Relaxed structures: Fm-3m MgO(100) on F-43m GaSb(110)

6 cells of MgO(100) on 2 of GaSb(110), with [011] along [001]; the film is strained by +3.2% and −2.7% in the plane and +0.0% along its normal. The learned potential PET-MAD placed the film on the substrate, for up to three pairs of terminations. DFT then relaxed up to 6 Å on each side of the interface, with the rest of the substrate held and the rest of the film rigid, and the same atoms of each slab alone.

The interface (22 Ga, 54 Mg, 54 O and 22 Sb atoms), relaxed in r2SCAN+rVV10:
152
Lattice="0 6.1097 0 -8.6404 0 0 0 0 56" pbc="T T F"
Sb -6.486 1.736 6.993
Sb -2.166 1.736 6.993
Ga -4.328 0.458 7.773
Ga -0.007 0.458 7.773
Ga -6.476 3.026 9.331
Ga -2.155 3.026 9.331
Sb -8.637 4.568 9.459
Sb -4.317 4.568 9.459
Ga -8.637 0.015 11.601
Ga -4.317 0.015 11.601
Sb -6.477 1.552 11.566
Sb -2.157 1.552 11.566
Ga -6.48 3.055 13.747
Ga -2.16 3.055 13.747
Sb -4.32 4.582 13.747
Sb 0 4.582 13.747
Ga -4.32 0 15.907
Ga 0 0 15.907
Sb -6.48 1.527 15.907
Sb -2.16 1.527 15.907
Ga -6.48 3.055 18.067
Ga -2.16 3.055 18.067
Sb -4.32 4.582 18.067
Sb 0 4.582 18.067
Ga -4.32 0 20.227
Ga 0 0 20.227
Sb -6.48 1.527 20.227
Sb -2.16 1.527 20.227
Ga -6.48 3.055 22.388
Ga -2.16 3.055 22.388
Sb -4.32 4.582 22.388
Sb 0 4.582 22.388
Ga -4.321 0.006 24.537
Ga 0 0.002 24.538
Sb -6.484 1.537 24.564
Sb -2.158 1.535 24.562
Sb -4.321 4.539 26.68
Sb -0.002 4.545 26.691
Ga -6.48 3.001 26.785
Ga -2.163 3 26.784
Ga -4.324 0.394 28.399
Ga 0 0.407 28.411
Sb -6.475 1.707 29.117
Sb -2.17 1.702 29.115
O -4.32 0.471 32.227
O -7.206 0.47 32.254
O -1.434 0.47 32.254
Mg -5.762 2.015 32.274
Mg -2.878 2.015 32.274
Mg 0 2.012 32.302
O -7.206 3.541 32.274
O -4.32 3.539 32.25
O -1.434 3.541 32.274
Mg -5.763 5.055 32.297
Mg -2.877 5.055 32.297
Mg 0 5.053 32.318
Mg -7.199 0.478 34.374
Mg -4.32 0.478 34.366
Mg -1.442 0.478 34.374
O -5.758 2.002 34.367
O -2.882 2.002 34.367
O 0 2.002 34.378
Mg -7.199 3.531 34.376
Mg -4.32 3.53 34.368
Mg -1.441 3.531 34.376
O -5.758 5.062 34.375
O -2.882 5.062 34.375
O 0 5.062 34.386
O -7.199 0.477 36.469
O -4.32 0.477 36.467
O -1.442 0.477 36.469
Mg -5.759 2.003 36.471
Mg -2.881 2.003 36.471
Mg 0 2.003 36.473
O -7.199 3.53 36.468
O -4.32 3.53 36.466
O -1.441 3.53 36.468
Mg -5.759 5.059 36.471
Mg -2.881 5.059 36.471
Mg 0 5.059 36.473
Mg -7.2 0.476 38.565
Mg -4.32 0.476 38.565
Mg -1.44 0.476 38.565
O -5.76 2.004 38.565
O -2.88 2.004 38.565
O 0 2.004 38.565
Mg -7.2 3.531 38.565
Mg -4.32 3.531 38.565
Mg -1.44 3.531 38.565
O -5.76 5.059 38.565
O -2.88 5.059 38.565
O 0 5.059 38.565
O -7.2 0.476 40.657
O -4.32 0.476 40.657
O -1.44 0.476 40.657
Mg -5.76 2.004 40.657
Mg -2.88 2.004 40.657
Mg 0 2.004 40.657
O -7.2 3.531 40.657
O -4.32 3.531 40.657
O -1.44 3.531 40.657
Mg -5.76 5.059 40.657
Mg -2.88 5.059 40.657
Mg 0 5.059 40.657
Mg -7.2 0.476 42.749
Mg -4.32 0.476 42.749
Mg -1.44 0.476 42.749
O -5.76 2.004 42.749
O -2.88 2.004 42.749
O 0 2.004 42.749
Mg -7.2 3.531 42.749
Mg -4.32 3.531 42.749
Mg -1.44 3.531 42.749
O -5.76 5.059 42.749
O -2.88 5.059 42.749
O 0 5.059 42.749
O -7.202 0.476 44.826
O -4.322 0.476 44.826
O -1.442 0.476 44.826
Mg -5.762 2.003 44.843
Mg -2.882 2.003 44.843
Mg -0.002 2.003 44.843
O -7.202 3.531 44.826
O -4.322 3.531 44.826
O -1.442 3.531 44.826
Mg -5.762 5.058 44.843
Mg -2.882 5.058 44.843
Mg -0.002 5.058 44.843
Mg -7.203 0.476 46.932
Mg -4.323 0.476 46.932
Mg -1.443 0.476 46.932
O -5.764 2.003 46.914
O -2.884 2.003 46.914
O -0.003 2.003 46.914
Mg -7.203 3.531 46.932
Mg -4.323 3.531 46.932
Mg -1.443 3.531 46.932
O -5.764 5.058 46.914
O -2.884 5.058 46.914
O -0.003 5.058 46.914
O -7.203 0.476 49.032
O -4.323 0.476 49.032
O -1.443 0.476 49.032
Mg -5.763 2.003 49.015
Mg -2.883 2.003 49.015
Mg -0.003 2.003 49.015
O -7.203 3.531 49.032
O -4.323 3.531 49.032
O -1.443 3.531 49.032
Mg -5.763 5.058 49.015
Mg -2.883 5.058 49.015
Mg -0.003 5.058 49.015

The strained slab of Fm-3m MgO(100) alone (54 Mg and 54 O atoms), relaxed in r2SCAN+rVV10:
108
Lattice="0 6.1097 0 -8.6404 0 0 0 0 30.24" pbc="T T F"
O -7.199 0.462 6.719
O -4.319 0.462 6.719
O -1.439 0.462 6.719
O -7.199 3.517 6.719
O -4.319 3.517 6.719
O -1.439 3.517 6.719
Mg -8.639 1.989 6.76
Mg -5.759 1.989 6.76
Mg -2.879 1.989 6.76
Mg -8.639 5.044 6.76
Mg -5.759 5.044 6.76
Mg -2.879 5.044 6.76
Mg -7.199 0.462 8.834
Mg -4.319 0.462 8.834
Mg -1.439 0.462 8.834
O -8.639 1.989 8.841
O -5.759 1.989 8.841
O -2.879 1.989 8.841
Mg -7.199 3.517 8.834
Mg -4.319 3.517 8.834
Mg -1.439 3.517 8.834
O -8.639 5.044 8.841
O -5.759 5.044 8.841
O -2.879 5.044 8.841
O -7.199 0.462 10.933
O -4.319 0.462 10.933
O -1.438 0.462 10.933
Mg -8.639 1.989 10.934
Mg -5.759 1.989 10.934
Mg -2.879 1.989 10.934
O -7.199 3.517 10.933
O -4.319 3.517 10.933
O -1.438 3.517 10.933
Mg -8.639 5.044 10.934
Mg -5.759 5.044 10.934
Mg -2.879 5.044 10.934
Mg -7.199 0.462 13.028
Mg -4.318 0.462 13.028
Mg -1.438 0.462 13.028
O -8.639 1.989 13.028
O -5.758 1.989 13.028
O -2.878 1.989 13.028
Mg -7.199 3.517 13.028
Mg -4.318 3.517 13.028
Mg -1.438 3.517 13.028
O -8.639 5.044 13.028
O -5.758 5.044 13.028
O -2.878 5.044 13.028
O -7.199 0.462 15.12
O -4.318 0.462 15.12
O -1.438 0.462 15.12
Mg -8.639 1.989 15.12
Mg -5.758 1.989 15.12
Mg -2.878 1.989 15.12
O -7.199 3.517 15.12
O -4.318 3.517 15.12
O -1.438 3.517 15.12
Mg -8.639 5.044 15.12
Mg -5.758 5.044 15.12
Mg -2.878 5.044 15.12
Mg -7.199 0.462 17.212
Mg -4.318 0.462 17.212
Mg -1.438 0.462 17.212
O -8.639 1.989 17.212
O -5.758 1.989 17.212
O -2.878 1.989 17.212
Mg -7.199 3.517 17.212
Mg -4.318 3.517 17.212
Mg -1.438 3.517 17.212
O -8.639 5.044 17.212
O -5.758 5.044 17.212
O -2.878 5.044 17.212
O -7.201 0.461 19.289
O -4.32 0.461 19.289
O -1.44 0.461 19.289
Mg -5.76 1.989 19.306
Mg -2.88 1.989 19.306
Mg 0 1.989 19.306
O -7.201 3.516 19.289
O -4.32 3.516 19.289
O -1.44 3.516 19.289
Mg -5.76 5.044 19.306
Mg -2.88 5.044 19.306
Mg 0 5.044 19.306
Mg -7.201 0.462 21.395
Mg -4.321 0.462 21.395
Mg -1.441 0.462 21.395
O -5.762 1.989 21.377
O -2.882 1.989 21.377
O -0.002 1.989 21.377
Mg -7.201 3.517 21.395
Mg -4.321 3.517 21.395
Mg -1.441 3.517 21.395
O -5.762 5.044 21.377
O -2.882 5.044 21.377
O -0.002 5.044 21.377
O -7.201 0.461 23.495
O -4.321 0.461 23.495
O -1.441 0.461 23.495
Mg -5.761 1.989 23.477
Mg -2.881 1.989 23.477
Mg -0.001 1.989 23.477
O -7.201 3.516 23.495
O -4.321 3.516 23.495
O -1.441 3.516 23.495
Mg -5.761 5.044 23.477
Mg -2.881 5.044 23.477
Mg -0.001 5.044 23.477
